Relaxed structures from a DFT study of these cases:
- Cu (Fm-3m)
- pseudomorphic Cu on TiN(111), with a full layer of O in the places of the next N

They can include metastable forms and reference structures, such as a clean host or a free molecule. Learned potentials proposed many of the starting structures, and made any amorphous part.

Whole layers (CuN3O2Ti4), relaxed in r2SCAN+rVV10 with the first 4 atoms held:
10
Lattice="2.5869 -1.4935 0 0 2.9871 0 0 0 31.2" pbc="T T F"
O 0 0 2
Ti 1.725 0 2.95
N 0.862 1.494 4.17
Ti 0 0 5.389
N 1.725 0 6.61
Ti 0.862 1.494 7.822
N 0 0 9.055
Ti 1.725 0 10.275
O 0.862 1.494 11.267
Cu 1.725 0 13.51

Whole layers (CuN3O2Ti4), relaxed in r2SCAN+rVV10 with the first 4 atoms held:
10
Lattice="2.5869 -1.4935 0 0 2.9871 0 0 0 31.2" pbc="T T F"
O 0 0 2
Ti 1.725 0 2.95
N 0.862 1.494 4.17
Ti 0 0 5.389
N 1.724 0 6.613
Ti 0.861 1.493 7.832
N 2.586 1.493 9.057
Ti 1.723 -0.001 10.254
O 0.861 1.493 11.307
Cu 0.854 1.488 13.273

Whole layers (CuN3O2Ti4), relaxed in PBEsol with the first 4 atoms held:
10
Lattice="2.5869 -1.4935 0 0 2.9871 0 0 0 31.2" pbc="T T F"
O 0 0 2
Ti 1.725 0 2.95
N 0.862 1.494 4.17
Ti 0 0 5.389
N 1.725 0 6.598
Ti 0.862 1.494 7.808
N 0 0 9.021
Ti 1.725 0 10.207
O 0.862 1.494 11.262
Cu 0.862 1.493 13.209

Whole layers (CuN3O2Ti4), relaxed in rev-vdW-DF2 with the first 4 atoms held:
10
Lattice="2.5869 -1.4935 0 0 2.9871 0 0 0 31.2" pbc="T T F"
O 0 0 2
Ti 1.725 0 2.95
N 0.862 1.494 4.17
Ti 0 0 5.389
N 1.725 0 6.616
Ti 0.862 1.494 7.837
N 0 0 9.062
Ti 1.725 0 10.264
O 0.862 1.494 11.326
Cu 0.862 1.494 13.324

Whole layers (CuN3O2Ti4), relaxed in RPBE with the first 4 atoms held:
10
Lattice="2.5869 -1.4935 0 0 2.9871 0 0 0 31.2" pbc="T T F"
O 0 0 2
Ti 1.725 0 2.95
N 0.862 1.494 4.17
Ti 0 0 5.389
N 1.725 0 6.646
Ti 0.862 1.494 7.886
N 0 0 9.132
Ti 1.724 0 10.355
O 0.862 1.494 11.429
Cu 0.862 1.494 13.531

Whole layers (Cu2N3O2Ti4), relaxed in r2SCAN+rVV10 with the first 4 atoms held:
11
Lattice="2.5869 -1.4935 0 0 2.9871 0 0 0 31.2" pbc="T T F"
O 0 0 2
Ti 1.725 0 2.95
N 0.862 1.494 4.17
Ti 0 0 5.389
N 1.724 0.001 6.612
Ti 0.862 1.495 7.842
N 2.586 -1.492 9.063
Ti 1.724 0.001 10.245
O 0.862 1.495 11.317
Cu 0.862 1.494 13.245
Cu 0.001 2.986 14.893

Whole layers (Cu2N3O2Ti4), relaxed in r2SCAN+rVV10 with the first 4 atoms held:
11
Lattice="2.5869 -1.4935 0 0 2.9871 0 0 0 31.2" pbc="T T F"
O 0 0 2
Ti 1.725 0 2.95
N 0.862 1.494 4.17
Ti 0 0 5.389
N 1.725 0.001 6.612
Ti 0.863 1.495 7.842
N 0 0 9.064
Ti 1.724 -0.001 10.245
O 0.862 1.492 11.318
Cu 0.86 1.49 13.246
Cu 1.722 -0.004 14.893

Whole layers (Cu2N3O2Ti4), relaxed in r2SCAN+rVV10 with the first 4 atoms held:
11
Lattice="2.5869 -1.4935 0 0 2.9871 0 0 0 31.2" pbc="T T F"
O 0 0 2
Ti 1.725 0 2.95
N 0.862 1.494 4.17
Ti 0 0 5.389
N 1.724 0 6.612
Ti 0.863 1.493 7.843
N 0 0 9.061
Ti 1.72 0.008 10.235
O 0.87 1.48 11.35
Cu 2.2 -0.823 13.053
Cu 1.328 0.687 14.707

Whole layers (Cu2N3O2Ti4), relaxed in r2SCAN+rVV10 with the first 4 atoms held:
11
Lattice="2.5869 -1.4935 0 0 2.9871 0 0 0 31.2" pbc="T T F"
O 0 0 2
Ti 1.725 0 2.95
N 0.862 1.494 4.17
Ti 0 0 5.389
N 1.724 0.001 6.612
Ti 0.862 1.494 7.843
N 2.586 -1.493 9.06
Ti 1.72 0.008 10.235
O 0.87 1.48 11.35
Cu 2.14 -0.72 13.056
Cu 0.426 2.249 14.71

Whole layers (Cu2N3O2Ti4), relaxed in PBEsol with the first 4 atoms held:
11
Lattice="2.5869 -1.4935 0 0 2.9871 0 0 0 31.2" pbc="T T F"
O 0 0 2
Ti 1.725 0 2.95
N 0.862 1.494 4.17
Ti 0 0 5.389
N 1.725 0 6.598
Ti 0.862 1.494 7.819
N 0 0 9.029
Ti 1.724 0 10.2
O 0.862 1.494 11.274
Cu 0.862 1.493 13.189
Cu 2.586 1.493 14.844

Whole layers (Cu2N3O2Ti4), relaxed in rev-vdW-DF2 with the first 4 atoms held:
11
Lattice="2.5869 -1.4935 0 0 2.9871 0 0 0 31.2" pbc="T T F"
O 0 0 2
Ti 1.725 0 2.95
N 0.862 1.494 4.17
Ti 0 0 5.389
N 1.725 0 6.616
Ti 0.862 1.494 7.849
N 0 0 9.07
Ti 1.725 0 10.257
O 0.862 1.493 11.342
Cu 0.862 1.494 13.288
Cu 0 0.001 14.994

Whole layers (Cu2N3O2Ti4), relaxed in RPBE with the first 4 atoms held:
11
Lattice="2.5869 -1.4935 0 0 2.9871 0 0 0 31.2" pbc="T T F"
O 0 0 2
Ti 1.725 0 2.95
N 0.862 1.494 4.17
Ti 0 0 5.389
N 1.725 0 6.646
Ti 0.862 1.494 7.899
N 0 0 9.138
Ti 1.724 0 10.345
O 0.862 1.494 11.452
Cu 0.862 1.493 13.454
Cu 0 0 15.23

Whole layers (Cu3N3O2Ti4), relaxed in r2SCAN+rVV10 with the first 4 atoms held:
12
Lattice="2.5869 -1.4935 0 0 2.9871 0 0 0 31.2" pbc="T T F"
O 0 0 2
Ti 1.725 0 2.95
N 0.862 1.494 4.17
Ti 0 0 5.389
N 1.725 0 6.612
Ti 0.862 1.494 7.835
N 0 0 9.061
Ti 1.724 -0.001 10.247
O 0.862 1.493 11.308
Cu 0.861 1.493 13.261
Cu 2.585 1.493 14.994
Cu 0.86 1.492 16.698

Whole layers (Cu3N3O2Ti4), relaxed in r2SCAN+rVV10 with the first 4 atoms held:
12
Lattice="2.5869 -1.4935 0 0 2.9871 0 0 0 31.2" pbc="T T F"
O 0 0 2
Ti 1.725 0 2.95
N 0.862 1.494 4.17
Ti 0 0 5.389
N 1.725 0 6.612
Ti 0.863 1.494 7.835
N 0 0 9.06
Ti 1.724 0 10.246
O 0.862 1.494 11.308
Cu 0.863 1.495 13.26
Cu 0.001 0.001 14.998
Cu 1.726 0.001 16.704

Whole layers (Cu3N3O2Ti4), relaxed in PBEsol with the first 4 atoms held:
12
Lattice="2.5869 -1.4935 0 0 2.9871 0 0 0 31.2" pbc="T T F"
O 0 0 2
Ti 1.725 0 2.95
N 0.862 1.494 4.17
Ti 0 0 5.389
N 1.724 0 6.598
Ti 0.862 1.494 7.811
N 2.586 -1.493 9.025
Ti 1.724 0.001 10.2
O 0.862 1.494 11.264
Cu 0.859 1.496 13.2
Cu 2.584 -1.491 14.943
Cu 1.721 0.003 16.648

Whole layers (Cu3N3O2Ti4), relaxed in rev-vdW-DF2 with the first 4 atoms held:
12
Lattice="2.5869 -1.4935 0 0 2.9871 0 0 0 31.2" pbc="T T F"
O 0 0 2
Ti 1.725 0 2.95
N 0.862 1.494 4.17
Ti 0 0 5.389
N 1.725 0 6.616
Ti 0.862 1.494 7.843
N 0 0 9.068
Ti 1.725 0 10.257
O 0.862 1.494 11.333
Cu 0.861 1.495 13.302
Cu 2.585 -1.492 15.085
Cu 1.723 0.001 16.843

Whole layers (Cu3N3O2Ti4), relaxed in RPBE with the first 4 atoms held:
12
Lattice="2.5869 -1.4935 0 0 2.9871 0 0 0 31.2" pbc="T T F"
O 0 0 2
Ti 1.725 0 2.95
N 0.862 1.494 4.17
Ti 0 0 5.389
N 1.724 0 6.646
Ti 0.862 1.494 7.893
N 2.586 -1.493 9.138
Ti 1.724 0.001 10.344
O 0.861 1.494 11.442
Cu 0.858 1.496 13.472
Cu 2.581 -1.49 15.326
Cu 1.719 0.003 17.163
